Relaxed surfaces of CdIn2GeN4 (I-42m)

Miller indices refer to the conventional cell with roughly a = 5.0 Å, c = 9.4 Å. A slab's termination, or an adsorbate's site, needn't be the most stable one. Unless it was free, the lattice is the bulk crystal's, which may come from another functional.

A (102) slab with CO added as an adsorbate (1 C, 10 Cd, 10 Ge, 20 In, 40 N and 1 O atoms), relaxed in r2SCAN with the first 46 atoms held:
82
Lattice="9.9397 0 0 0 13.5925 0 0 0 21.4877" pbc="T T F"
N 3.831 6.727 5.853
N 8.801 6.727 5.853
N 3.489 10.237 5.99
N 8.459 10.237 5.99
Cd 2.691 4.938 6.091
Cd 7.661 4.938 6.091
N 3.899 3.13 6.167
N 8.869 3.13 6.167
In 2.664 8.355 6.243
In 7.634 8.355 6.243
N 3.507 13.249 6.225
N 8.477 13.249 6.225
In 2.626 1.538 6.33
In 7.596 1.538 6.33
Ge 2.658 11.7 6.492
Ge 7.628 11.7 6.492
N 1.032 1.62 7.726
N 6.002 1.62 7.726
Ge 4.919 3.164 7.698
Ge 9.889 3.164 7.698
N 1.037 4.68 7.717
N 6.007 4.68 7.717
In 4.91 6.548 7.694
In 9.88 6.548 7.694
N 1.333 11.71 7.75
N 6.303 11.71 7.75
Cd 4.939 9.922 7.788
Cd 9.909 9.922 7.788
In 4.958 13.362 7.836
In 9.928 13.362 7.836
N 1.342 8.17 7.952
N 6.312 8.17 7.952
N 3.873 3.135 9.29
N 8.843 3.135 9.29
In 2.441 4.761 9.338
In 7.411 4.761 9.338
N 3.516 6.615 9.423
N 8.486 6.615 9.423
Cd 2.471 1.345 9.494
Cd 7.441 1.345 9.494
Ge 2.426 8.141 9.494
Ge 7.396 8.141 9.494
N 3.516 9.667 9.565
N 8.486 9.667 9.565
In 2.441 11.521 9.65
In 7.411 11.521 9.65
N 3.873 13.147 9.704
N 8.842 13.133 9.704
N 1.358 8.081 11.05
N 6.353 8.155 11.041
In 0.051 9.73 11.076
In 4.971 2.926 11.153
In 9.924 2.946 11.153
N 1.314 4.608 11.24
N 6.313 4.57 11.239
Cd 4.976 6.375 11.173
N 5.975 11.582 11.25
N 0.994 1.061 11.291
N 6.019 1.066 11.272
Cd 9.815 6.408 11.279
In 4.894 9.696 11.28
N 1.042 11.605 11.285
Ge 4.916 13.135 11.29
Ge 9.864 13.103 11.302
Ge 2.652 4.583 12.481
Ge 7.638 4.64 12.511
In 2.614 1.159 12.658
In 7.617 1.181 12.68
N 3.499 3.031 12.742
N 8.484 3.07 12.781
In 2.697 7.896 12.776
N 8.805 13.078 12.824
N 3.907 13.17 12.827
Cd 2.726 11.359 12.925
Cd 7.436 11.388 12.924
N 3.52 6.024 12.988
N 8.345 6.179 12.975
N 3.817 9.556 13.126
N 9.054 9.61 13.1
In 7.057 7.911 13.181
C 9.788 9.577 14.072
O 0.529 9.521 15.025

A (213) slab (6 Cd, 6 Ge, 12 In and 24 N atoms), relaxed in r2SCAN with the first 18 atoms held:
48
Lattice="5.8172 0 0 2.123 10.9083 0 0 0 24.8809" pbc="T T F"
N 4.565 0.577 10.473
In 6.603 4.376 10.799
N 1.616 2.438 11.248
Ge 3.694 6.074 11.25
N 4.565 4.438 11.499
In 6.603 7.772 11.701
N 1.907 5.933 11.78
Cd 3.694 9.47 12.152
N 4.565 7.37 12.278
In 4.48 0.26 12.603
Ge 1.571 1.959 13.054
N 7.433 9.231 13.052
N 2.442 0.323 13.303
In 4.48 3.657 13.505
N 5.601 1.818 13.584
Cd 1.571 5.355 13.957
N 2.442 3.255 14.082
In 4.48 7.053 14.408
In 3.049 1.482 7.449
N 5.931 10.52 7.575
In 2.956 5.224 7.832
N 1.001 1.832 7.897
N 4.067 3.317 7.989
Ge 5.875 3.323 7.977
N 6.721 4.813 8.581
Cd 5.787 6.814 8.628
In 2.921 8.51 9.127
Ge 5.847 10.203 9.344
N 3.716 6.557 9.408
N 6.691 8.535 9.645
In 0.774 0.946 9.893
N 4.051 10.05 9.963
Cd 3.685 2.675 10.422
N 5.323 5.154 14.807
Ge 7.43 8.817 14.887
N 2.45 7.14 15.136
N 5.589 8.686 15.315
In 4.413 10.512 15.377
N 2.429 10.042 15.927
Cd 5.336 1.166 16.047
In 2.402 2.875 16.322
N 3.239 0.999 16.574
N 6.159 3.044 16.73
Ge 5.278 4.633 16.667
In 2.251 6.048 17.003
N 3.53 4.479 17.151
Cd 5.512 7.823 17.256
N 6.13 5.906 17.772

A (111) slab (7 Cd, 7 Ge, 14 In and 28 N atoms), relaxed in r2SCAN with the first 21 atoms held:
56
Lattice="7.0285 0 0 -3.5142 9.915 0 0 0 25.7186" pbc="T T F"
N -1.998 9.692 10.864
N 1.998 9.692 10.864
In -1.757 5.879 11.298
In 1.757 5.879 11.298
N 3.514 7.11 11.507
N 0 6.939 11.956
Cd 0 3.089 12.119
Ge 3.514 3.089 12.119
N 1.998 4.112 12.507
N 5.031 4.112 12.507
In 1.757 0.299 12.941
In 5.271 0.299 12.941
N 3.514 1.529 13.15
N 0 1.359 13.599
Ge 0 7.424 13.762
Cd 3.514 7.424 13.762
N -1.517 8.446 14.15
N 1.517 8.446 14.15
In 1.757 4.634 14.584
In 5.271 4.634 14.584
N 0 5.864 14.793
Cd 0 0.16 7.352
Ge 3.514 0.031 7.522
N 1.994 0.96 7.558
N 5.034 0.96 7.558
In -1.912 7.093 7.78
In 1.912 7.093 7.78
N 0 8.152 7.931
N 3.514 8.204 8.695
Cd 3.514 4.311 8.903
Ge 0 4.403 9.102
N -1.542 5.338 9.093
N 1.542 5.338 9.093
In 1.783 1.517 9.633
In 5.246 1.517 9.633
N 0 2.736 9.735
N 3.514 2.597 10.283
Cd 0 8.64 10.49
Ge 3.514 8.67 10.489
N 3.514 5.662 15.145
Ge 0 1.798 15.436
Cd 3.514 1.815 15.472
N 1.52 2.839 15.757
N 5.508 2.839 15.757
In -1.798 8.95 16.348
In 1.798 8.95 16.348
N 0 0.265 16.405
N 3.514 0.03 16.685
Ge 3.514 6.123 16.999
N -1.99 7.074 17.302
N 1.99 7.074 17.302
Cd 0 6.294 17.571
In 1.67 3.591 17.777
In 5.359 3.591 17.777
N 3.514 4.494 17.908
N 0 4.288 18.696
